Relaxed crystal structures

FePb2 (I4/mcm), relaxed in r2SCAN:
{"group": "I4/mcm", "cell": {"a": 7.08, "c": 5.497}, "sites": [["Fe", "4a", 0, 0, 0.25], ["Pb", "8h", 0.163, 0.663, 0]]}
